Relaxed structures: P63mc CdS(11-20) on R-3c Al2O3(01-12)

1 cell of CdS(11-20) on 2 of Al2O3(01-12), with [0001] along [20-2-1]; the film is strained by +4.9% and −4.7% in the plane and +0.1% along its normal. The learned potential PET-MAD placed the film on the substrate, for up to three pairs of terminations. DFT then relaxed up to 6 Å on each side of the interface, with the rest of the substrate held and the rest of the film rigid, and the same atoms of each slab alone.

The interface (40 Al, 18 Cd, 60 O and 18 S atoms), relaxed in r2SCAN+rVV10:
136
Lattice="4.7491 5.1145 0 -4.7491 5.1145 0 0 0 48" pbc="T T F"
O -0.766 3.574 6.671
O -1.608 6.132 6.669
O 3.141 6.132 6.669
O -0.766 8.689 6.671
Al -2.239 2.68 7.078
Al -0.135 5.237 7.078
Al 4.614 5.237 7.078
Al -2.239 7.795 7.078
O 0.93 1.597 7.584
O -3.304 4.154 7.584
O 1.445 4.154 7.584
O 0.93 6.712 7.584
Al 0.019 3.032 8.36
Al -2.392 5.589 8.359
Al 2.357 5.589 8.359
Al 0.019 8.146 8.36
O -1.639 2.291 8.808
O -0.735 4.849 8.809
O 4.014 4.849 8.809
O -1.639 7.406 8.808
O 0.736 3.118 10.085
O -3.111 5.676 10.085
O 1.638 5.676 10.085
O 0.736 8.232 10.085
Al -0.001 4.905 10.472
Al -2.373 7.463 10.471
Al 2.376 7.462 10.471
Al -0.001 10.02 10.472
O -0.92 1.233 11.179
O -1.454 3.791 11.179
O 3.295 3.791 11.179
O -0.92 6.348 11.179
Al 0 2.676 11.887
Al -2.375 5.233 11.887
Al 2.375 5.233 11.887
Al 0 7.79 11.887
O 1.647 1.909 12.242
O -4.022 4.466 12.242
O 0.727 4.466 12.242
O 1.647 7.023 12.242
O -0.727 2.763 13.587
O -1.647 5.32 13.587
O 3.102 5.32 13.587
O -0.727 7.878 13.587
Al 0 4.553 13.942
Al -2.374 7.11 13.942
Al 2.374 7.11 13.942
Al 0 9.668 13.942
O 1.454 3.438 14.65
O -3.829 5.995 14.65
O 0.92 5.995 14.65
O 1.454 8.553 14.65
Al 0 2.323 15.358
Al -2.374 4.881 15.358
Al 2.374 4.881 15.358
Al 0 7.438 15.358
O -0.727 4.114 15.714
O -1.647 6.671 15.714
O 3.102 6.671 15.714
O -0.727 9.228 15.714
O 0.727 2.411 17.059
O -3.102 4.968 17.059
O 1.647 4.968 17.059
O 0.727 7.525 17.059
Al 0 4.201 17.414
Al -2.374 6.758 17.414
Al 2.374 6.758 17.414
Al 0 9.315 17.414
O -1.455 3.087 18.111
O -0.921 5.641 18.11
O 3.829 5.641 18.108
O -1.455 8.2 18.112
Al 0.003 1.969 18.814
Al -2.375 4.524 18.833
Al 2.378 4.525 18.835
Al 0.003 7.083 18.817
O 0.732 3.761 19.213
O -3.107 6.311 19.202
O 1.642 6.311 19.197
O 0.725 8.876 19.213
O -0.728 2.014 20.471
O -1.649 4.602 20.521
O 3.098 4.606 20.526
O -0.742 7.128 20.476
Al 0.013 3.875 20.93
Al -2.372 6.372 20.913
Al 2.377 6.367 20.909
Al -0.009 8.982 20.934
O 1.458 7.808 21.64
O 1.474 2.695 21.678
O -3.788 5.286 21.7
O 0.957 5.298 21.691
Al -0.054 1.665 22.155
Al -0.081 6.788 22.169
Al -2.308 4.145 22.329
Al 2.457 4.16 22.404
O -0.73 3.307 22.579
O -0.736 8.426 22.6
O -1.521 5.855 22.705
O 3.22 5.9 22.671
S -2.908 3.704 24.655
S 1.498 4.315 24.667
Cd -0.864 5.138 24.821
Cd 2.744 6.509 24.801
S -0.358 1.135 26.697
Cd 1.517 2.846 26.722
S -0.969 6.865 26.692
Cd 0.449 8.977 26.742
S -2.735 3.624 28.745
S 1.354 4.377 28.756
Cd -0.949 5.447 28.801
Cd 2.951 6.378 28.792
S -0.32 1.033 30.84
Cd 1.393 2.93 30.838
S -1.064 6.954 30.839
Cd 0.604 8.893 30.84
S -2.694 3.59 32.917
S 1.31 4.397 32.915
Cd -0.982 5.487 32.915
Cd 2.979 6.336 32.917
S -0.32 1.033 34.993
Cd 1.393 2.93 34.992
S -1.064 6.954 34.992
Cd 0.604 8.893 34.994
Cd -0.987 5.445 37.015
Cd 2.952 6.334 37.032
S -2.741 3.584 37.097
S 1.311 4.366 37.083
S -0.359 1.053 39.122
S -1.06 6.88 39.121
Cd 1.436 2.914 39.21
Cd 0.559 8.91 39.212
Cd -0.978 4.918 40.716
Cd 2.466 6.381 40.739
S 1.325 4.293 41.311
S -2.905 3.566 41.355

The strained slab of P63mc CdS(11-20) alone (18 Cd and 18 S atoms), relaxed in r2SCAN+rVV10:
36
Lattice="4.7491 5.1145 0 -4.7491 5.1145 0 0 0 30.24" pbc="T T F"
S -2.9 3.58 6.683
S 1.334 4.308 6.718
Cd -0.968 4.935 7.313
Cd 2.477 6.396 7.293
Cd 1.445 2.932 8.819
Cd 0.568 8.924 8.826
S -0.349 1.068 8.912
S -1.052 6.893 8.913
S -2.731 3.593 10.94
S 1.321 4.378 10.952
Cd -0.977 5.455 11.015
Cd 2.965 6.343 11.003
S -0.309 1.04 13.042
Cd 1.404 2.937 13.04
S -1.054 6.961 13.041
Cd 0.615 8.9 13.043
S -2.684 3.597 15.119
S 1.321 4.404 15.118
Cd -0.971 5.494 15.117
Cd 2.99 6.343 15.12
S -0.309 1.04 17.196
Cd 1.404 2.937 17.194
S -1.054 6.961 17.195
Cd 0.615 8.9 17.197
Cd -0.976 5.452 19.218
Cd 2.962 6.341 19.235
S -2.731 3.591 19.3
S 1.322 4.373 19.286
S -0.348 1.06 21.324
S -1.05 6.886 21.324
Cd 1.447 2.921 21.412
Cd 0.569 8.917 21.415
Cd -0.967 4.925 22.919
Cd 2.476 6.388 22.942
S 1.335 4.3 23.514
S -2.895 3.573 23.557
